Relaxed structures: Fm-3m Au(111) on R3m InSe(0001)

13 cells of Au(111) on 7 of InSe(0001), with [4-1-3] along [41-50]; the film is strained by +1.5% and +1.5% in the plane and −2.1% along its normal. The learned potential PET-MAD placed the film on the substrate, for up to three pairs of terminations. DFT then relaxed up to 6 Å on each side of the interface, with the rest of the substrate held and the rest of the film rigid, and the same atoms of each slab alone.

The interface (Au65In42Se42), relaxed in r2SCAN+rVV10:
149
Lattice="-2.011 10.4495 0 -8.044 -6.9663 0 0 0 48" pbc="T T F"
Se -8.039 -6.96 6.856
Se -6.028 -3.477 6.856
Se -8.039 0.006 6.856
Se -4.017 0.006 6.856
Se -6.028 3.489 6.856
Se -2.006 3.489 6.856
Se -4.017 6.972 6.856
In -8.039 -4.638 8.129
In -6.028 -1.155 8.129
In -2.006 -1.155 8.129
In -8.039 2.328 8.129
In -4.017 2.328 8.129
In -6.028 5.812 8.129
In -2.006 5.812 8.129
In -8.044 -4.644 10.924
In -6.033 -1.161 10.924
In -2.011 -1.161 10.924
In -8.044 2.322 10.924
In -4.022 2.322 10.924
In -6.033 5.805 10.924
In -2.011 5.805 10.924
Se -6.033 -3.483 12.195
Se -8.044 0 12.195
Se -4.022 0 12.195
Se 0 0 12.195
Se -6.033 3.483 12.195
Se -2.011 3.483 12.195
Se -4.022 6.966 12.195
Se -8.044 -4.644 15.299
Se -6.033 -1.161 15.299
Se -2.011 -1.161 15.299
Se -8.044 2.322 15.299
Se -4.022 2.322 15.299
Se -6.033 5.805 15.299
Se -2.011 5.805 15.299
In -8.044 -2.322 16.569
In -4.022 -2.322 16.569
In -6.033 1.161 16.569
In -2.011 1.161 16.569
In -8.044 4.644 16.569
In -4.022 4.644 16.569
In -2.011 8.127 16.569
In -8.044 -2.322 19.357
In -4.022 -2.322 19.357
In -6.033 1.161 19.357
In -2.011 1.161 19.357
In -8.044 4.644 19.357
In -4.022 4.644 19.357
In -2.011 8.127 19.357
Se -8.044 -4.644 20.627
Se -6.033 -1.161 20.627
Se -2.011 -1.161 20.627
Se -8.044 2.322 20.627
Se -4.022 2.322 20.627
Se -6.033 5.805 20.627
Se -2.011 5.805 20.627
Se -8.044 -2.322 23.731
Se -4.022 -2.322 23.731
Se -6.033 1.161 23.731
Se -2.011 1.161 23.731
Se -8.044 4.644 23.731
Se -4.022 4.644 23.731
Se -2.011 8.127 23.731
In -6.035 -3.484 24.982
In -8.045 0 24.998
In -4.023 0 24.982
In -0.001 -0.001 25.001
In -6.034 3.482 24.999
In -2.012 3.482 25.006
In -4.022 6.965 24.985
In -6.035 -3.484 27.76
In -8.032 0.007 27.792
In -4.01 0.018 27.76
In -10.049 3.486 27.798
In -6.023 3.494 27.794
In -2.004 3.49 27.811
In -3.997 6.96 27.766
Se -4.013 -2.32 29.029
Se -8.01 -2.311 29.089
Se -2.01 1.143 29.094
Se -6.008 1.153 29.085
Se -8.033 4.666 29.087
Se -4.029 4.662 29.099
Se -2.014 8.124 29.093
Au -5.81 -4.719 31.804
Au -4.107 -2.311 31.758
Au -7.043 -2.027 31.793
Au -2.404 0.102 31.801
Au -5.336 0.384 31.795
Au -4.882 5.456 31.81
Au -3.178 7.869 31.81
Au -8.276 0.649 31.866
Au -0.702 2.522 31.861
Au -3.636 2.781 31.869
Au -6.574 3.06 31.877
Au -9.523 3.325 31.874
Au -1.943 5.193 31.867
Au -7.17 -3.721 34.144
Au -2.561 -1.576 34.119
Au -5.487 -1.316 34.11
Au -6.259 6.471 34.12
Au -8.415 -1.047 34.161
Au -0.858 0.827 34.164
Au -3.798 1.083 34.15
Au -6.72 1.363 34.17
Au -9.671 1.636 34.17
Au -2.081 3.511 34.174
Au -5.022 3.792 34.171
Au -7.962 4.056 34.172
Au -3.33 6.21 34.154
Au -7.346 -5.406 36.449
Au -5.644 -2.994 36.449
Au -8.583 -2.727 36.449
Au -1.003 -0.851 36.449
Au -3.942 -0.583 36.449
Au -6.881 -0.315 36.449
Au -2.241 1.828 36.449
Au -5.18 2.096 36.449
Au -8.119 2.364 36.449
Au -3.478 4.508 36.449
Au -6.417 4.776 36.449
Au -1.777 6.919 36.449
Au -4.716 7.187 36.449
Au -5.796 -4.693 38.765
Au -4.094 -2.282 38.765
Au -7.033 -2.014 38.765
Au -2.393 0.13 38.765
Au -5.332 0.398 38.765
Au -8.271 0.666 38.765
Au -0.691 2.541 38.765
Au -3.63 2.809 38.765
Au -6.569 3.077 38.765
Au -9.509 3.345 38.765
Au -1.929 5.221 38.765
Au -4.868 5.489 38.765
Au -3.166 7.9 38.765
Au -7.189 -3.709 41.134
Au -2.549 -1.565 41.134
Au -5.488 -1.297 41.134
Au -8.427 -1.029 41.134
Au -0.847 0.846 41.134
Au -3.786 1.114 41.134
Au -6.725 1.382 41.134
Au -9.664 1.65 41.134
Au -2.084 3.526 41.134
Au -5.024 3.793 41.134
Au -7.963 4.061 41.134
Au -3.322 6.205 41.134
Au -6.261 6.473 41.134

The strained slab of Fm-3m Au(111) alone (Au65), relaxed in r2SCAN+rVV10:
65
Lattice="-2.011 10.4495 0 -8.044 -6.9663 0 0 0 22.4" pbc="T T F"
Au -5.811 -4.705 6.56
Au -4.109 -2.294 6.56
Au -7.049 -2.027 6.56
Au -2.408 0.117 6.56
Au -5.348 0.384 6.56
Au -8.287 0.654 6.56
Au -0.708 2.529 6.56
Au -3.647 2.796 6.561
Au -6.586 3.064 6.56
Au -9.524 3.333 6.56
Au -1.944 5.21 6.561
Au -4.883 5.474 6.56
Au -3.183 7.887 6.56
Au -7.195 -3.724 8.897
Au -2.554 -1.581 8.897
Au -5.493 -1.313 8.897
Au -8.432 -1.045 8.897
Au -0.852 0.831 8.897
Au -3.792 1.098 8.897
Au -6.731 1.366 8.897
Au -9.67 1.635 8.897
Au -2.091 3.51 8.897
Au -5.03 3.777 8.897
Au -7.968 4.046 8.897
Au -3.328 6.189 8.897
Au -6.267 6.457 8.897
Au -7.346 -5.419 11.2
Au -5.644 -3.008 11.2
Au -8.584 -2.74 11.2
Au -1.004 -0.864 11.2
Au -3.943 -0.596 11.2
Au -6.882 -0.328 11.2
Au -2.241 1.815 11.2
Au -5.18 2.083 11.2
Au -8.12 2.351 11.2
Au -3.479 4.494 11.2
Au -6.418 4.762 11.2
Au -1.777 6.906 11.2
Au -4.716 7.174 11.2
Au -5.796 -4.706 13.516
Au -4.095 -2.295 13.516
Au -7.034 -2.027 13.516
Au -2.393 0.117 13.516
Au -5.332 0.385 13.516
Au -8.272 0.652 13.516
Au -0.692 2.528 13.516
Au -3.631 2.796 13.516
Au -6.57 3.064 13.516
Au -9.509 3.332 13.516
Au -1.929 5.207 13.516
Au -4.868 5.475 13.516
Au -3.167 7.887 13.516
Au -7.19 -3.722 15.885
Au -2.549 -1.578 15.885
Au -5.488 -1.311 15.885
Au -8.427 -1.043 15.885
Au -0.847 0.833 15.885
Au -3.787 1.101 15.885
Au -6.726 1.369 15.885
Au -9.665 1.637 15.885
Au -2.085 3.512 15.885
Au -5.024 3.78 15.885
Au -7.963 4.048 15.885
Au -3.323 6.192 15.885
Au -6.262 6.46 15.885
